Relaxed surfaces of Pt2SnTe3 (P-3m1)

Miller indices refer to the conventional cell with roughly a = 8.0 Å, c = 5.3 Å. A slab's termination, or an adsorbate's site, needn't be the most stable one. Unless it was free, the lattice is the bulk crystal's, which may come from another functional.

A (0001) slab (8 Pt, 4 Sn and 12 Te atoms), relaxed in r2SCAN+rVV10:
24
Lattice="8.0043 0 0 -4.0021 6.9319 0 0 0 22.6481" pbc="T T F"
Te 2.027 1.17 7.288
Te 5.978 1.17 7.288
Sn 0 4.621 7.297
Te 4.002 4.592 7.288
Pt 0 0 8.66
Pt 4.002 0.04 8.672
Pt 2.036 3.446 8.672
Pt 5.969 3.446 8.672
Te 0 2.375 10.005
Te -1.946 5.745 10.005
Te 1.946 5.745 10.005
Sn 4.002 2.311 10.274
Sn 0 4.621 12.375
Te 2.057 1.187 12.644
Te 5.948 1.187 12.644
Te 4.002 4.557 12.644
Pt 0 0 13.988
Pt -1.967 3.486 13.976
Pt 1.967 3.486 13.976
Pt 0 6.892 13.976
Te 0 2.34 15.36
Sn 4.002 2.311 15.351
Te -1.975 5.762 15.36
Te 1.975 5.762 15.36

A (0001) slab with O added as an adsorbate (1 O, 8 Pt, 4 Sn and 12 Te atoms), relaxed in RPBE with the first 12 atoms held:
25
Lattice="8.17 0 0 -4.085 7.0754 0 0 0 22.9868" pbc="T T F"
Te 2.068 1.194 6.107
Te 6.102 1.194 6.107
Sn 0 4.717 6.093
Te 4.085 4.688 6.107
Pt 0 0 7.47
Pt 4.085 0.039 7.475
Pt 2.077 3.518 7.475
Pt 6.093 3.518 7.475
Te 0 2.427 8.808
Te -1.983 5.862 8.808
Te 1.983 5.862 8.808
Sn 4.085 2.358 9.121
Sn -0.176 4.615 11.636
Te 2.041 1.178 11.757
Te 5.982 1.178 11.778
Te 4.011 4.591 11.778
Pt 1.96 3.492 13.113
Pt 6.089 3.516 13.111
Pt -0.081 7.026 13.113
Pt 4.023 7.04 13.067
Te -0.079 2.347 14.446
Te -2.092 5.833 14.446
Te 1.955 5.846 14.421
O 5.037 2.908 15.103
Sn 3.367 1.944 15.215

A (0001) slab with O added as an adsorbate (1 O, 8 Pt, 4 Sn and 12 Te atoms), relaxed in RPBE with the first 12 atoms held:
25
Lattice="8.17 0 0 -4.085 7.0754 0 0 0 22.9868" pbc="T T F"
Te 2.068 1.194 6.107
Te 6.102 1.194 6.107
Sn 0 4.717 6.093
Te 4.085 4.688 6.107
Pt 0 0 7.47
Pt 4.085 0.039 7.475
Pt 2.077 3.518 7.475
Pt 6.093 3.518 7.475
Te 0 2.427 8.808
Te -1.983 5.862 8.808
Te 1.983 5.862 8.808
Sn 4.085 2.358 9.121
Sn -0.008 4.722 11.733
Te 2.103 1.215 11.783
Te 6.069 1.213 11.783
Te 4.084 4.647 11.783
Pt 0.001 0 13.094
Pt 4.086 0.011 13.166
Pt 2.047 3.535 13.16
Pt 6.118 3.532 13.166
Te 0.001 2.369 14.49
Te -2.034 5.891 14.493
Te 2.034 5.89 14.49
Sn 4.082 2.36 14.891
O 3.994 2.411 16.759

A (0001) slab with O added as an adsorbate (1 O, 8 Pt, 4 Sn and 12 Te atoms), relaxed in RPBE with the first 12 atoms held:
25
Lattice="8.17 0 0 -4.085 7.0754 0 0 0 22.9868" pbc="T T F"
Te 2.068 1.194 6.107
Te 6.102 1.194 6.107
Sn 0 4.717 6.093
Te 4.085 4.688 6.107
Pt 0 0 7.47
Pt 4.085 0.039 7.475
Pt 2.077 3.518 7.475
Pt 6.093 3.518 7.475
Te 0 2.427 8.808
Te -1.983 5.862 8.808
Te 1.983 5.862 8.808
Sn 4.085 2.358 9.121
Sn -0.13 4.64 11.623
Te 3.933 4.638 11.627
Te 2.111 1.14 11.767
Te 6.066 1.183 11.816
Pt 1.983 3.512 13.042
Pt 6.073 3.543 12.986
Pt 4.096 7.002 13.073
Pt 0.005 7.03 13.173
Te -2.043 5.75 14.426
Te 2.044 5.815 14.45
Te 0.188 2.219 14.569
Sn 3.56 2.132 14.921
O 1.765 1.67 15.818

A (0001) slab (8 Pt, 4 Sn and 12 Te atoms), relaxed in RPBE with the first 12 atoms held:
24
Lattice="8.17 0 0 -4.085 7.0754 0 0 0 22.9868" pbc="T T F"
Te 2.068 1.194 6.107
Te 6.102 1.194 6.107
Sn 0 4.717 6.093
Te 4.085 4.688 6.107
Pt 0 0 7.47
Pt 4.085 0.039 7.475
Pt 2.077 3.518 7.475
Pt 6.093 3.518 7.475
Te 0 2.427 8.808
Te -1.983 5.862 8.808
Te 1.983 5.862 8.808
Sn 4.085 2.358 9.121
Sn -0.019 4.706 11.415
Te 2.079 1.201 11.716
Te 6.048 1.201 11.716
Te 4.064 4.637 11.716
Pt -2.032 3.544 13.046
Pt 1.99 3.543 13.046
Pt -0.022 7.027 13.046
Pt 4.064 7.063 13.051
Sn 4.064 2.347 14.436
Te -0.021 2.379 14.416
Te -2.035 5.867 14.416
Te 1.992 5.867 14.416

A (0001) slab with O2H added as an adsorbate (1 H, 2 O, 8 Pt, 4 Sn and 12 Te atoms), relaxed in RPBE with the first 12 atoms held:
27
Lattice="8.17 0 0 -4.085 7.0754 0 0 0 22.9868" pbc="T T F"
Te 2.068 1.194 6.107
Te 6.102 1.194 6.107
Sn 0 4.717 6.093
Te 4.085 4.688 6.107
Pt 0 0 7.47
Pt 4.085 0.039 7.475
Pt 2.077 3.518 7.475
Pt 6.093 3.518 7.475
Te 0 2.427 8.808
Te -1.983 5.862 8.808
Te 1.983 5.862 8.808
Sn 4.085 2.358 9.121
Sn -0.014 4.706 11.585
Te 2.095 1.217 11.736
Te 6.061 1.214 11.734
Te 4.076 4.66 11.735
Pt 8.164 0.006 13.064
Pt -2.042 3.552 13.112
Pt 2.022 3.556 13.109
Pt -0.007 7.056 13.104
Te -0.008 2.382 14.448
Te -2.035 5.894 14.45
Te 2.022 5.895 14.449
Sn 4.076 2.328 14.602
O 4.095 2.083 16.69
O 4.149 3.486 17.188
H 3.344 3.493 17.74
